Relaxed structures from a DFT study of an adlayer of atomic Cl on Si-terminated Mo5Si3(110)

They can include metastable forms and reference structures, such as a clean host or a free molecule. Learned potentials proposed many of the starting structures, and made any amorphous part.

A slab (Cl15Mo30Si24), relaxed in rev-vdW-DF2 with the first 21 atoms held:
69
Lattice="10.0396 0 0 -0.743 10.012 0 0 0 22.5" pbc="T T F"
Si 9.141 0.834 6
Si 7.344 2.503 6
Si 5.547 4.172 6
Si 3.75 5.84 6
Si 1.953 7.509 6
Si 0.156 9.178 6
Mo 6.842 0.161 7.01
Mo 1.4 1.508 7.01
Mo 3.248 3.498 7.01
Mo 7.846 4.845 7.01
Mo -0.346 6.835 7.01
Mo 4.251 8.183 7.01
Si 4.121 0.834 7.129
Si 0.527 4.172 7.129
Si 6.973 7.509 7.129
Mo 8.93 2.409 8.058
Mo 5.758 2.597 8.058
Mo 5.335 5.746 8.058
Mo 2.164 5.935 8.058
Mo 1.741 9.083 8.058
Mo 8.61 9.272 8.058
Mo 1.457 3.312 9.335
Mo 7.901 6.649 9.335
Mo 4.308 9.987 9.335
Si 0.801 0.845 9.425
Si 7.496 0.838 9.357
Si 3.901 4.176 9.357
Si 7.248 4.181 9.424
Si 0.306 7.513 9.357
Si 3.652 7.52 9.425
Mo 3.256 1.621 9.47
Mo -0.338 4.959 9.471
Mo 6.107 8.295 9.471
Mo 5.793 2.626 10.72
Mo 2.2 5.964 10.72
Mo 8.644 9.3 10.72
Mo 8.837 2.438 10.84
Mo 5.243 5.777 10.839
Mo 1.648 9.113 10.838
Si 4.248 0.669 11.613
Si 0.656 4.006 11.613
Si 7.103 7.345 11.614
Mo 6.841 0.261 11.674
Mo 3.25 3.598 11.675
Mo -0.343 6.936 11.676
Mo 1.256 1.458 11.983
Mo 7.7 4.797 11.982
Mo 4.105 8.135 11.983
Si 9.066 0.776 12.858
Si 5.472 4.116 12.86
Si 1.877 7.453 12.861
Cl 3.335 1.779 13.315
Cl -0.26 5.116 13.315
Cl 6.184 8.454 13.314
Si 7.845 2.852 13.554
Si 4.25 6.191 13.555
Si 0.657 9.527 13.559
Cl 6.263 1.348 13.825
Cl 2.669 4.685 13.826
Cl 9.114 8.022 13.828
Cl 0.743 2.523 14.185
Cl 7.188 5.859 14.184
Cl 3.593 9.199 14.186
Cl 8.752 0.348 14.959
Cl 5.159 3.685 14.961
Cl 1.565 7.021 14.963
Cl 8.199 3.321 15.583
Cl 4.606 6.658 15.585
Cl 1.01 9.995 15.589
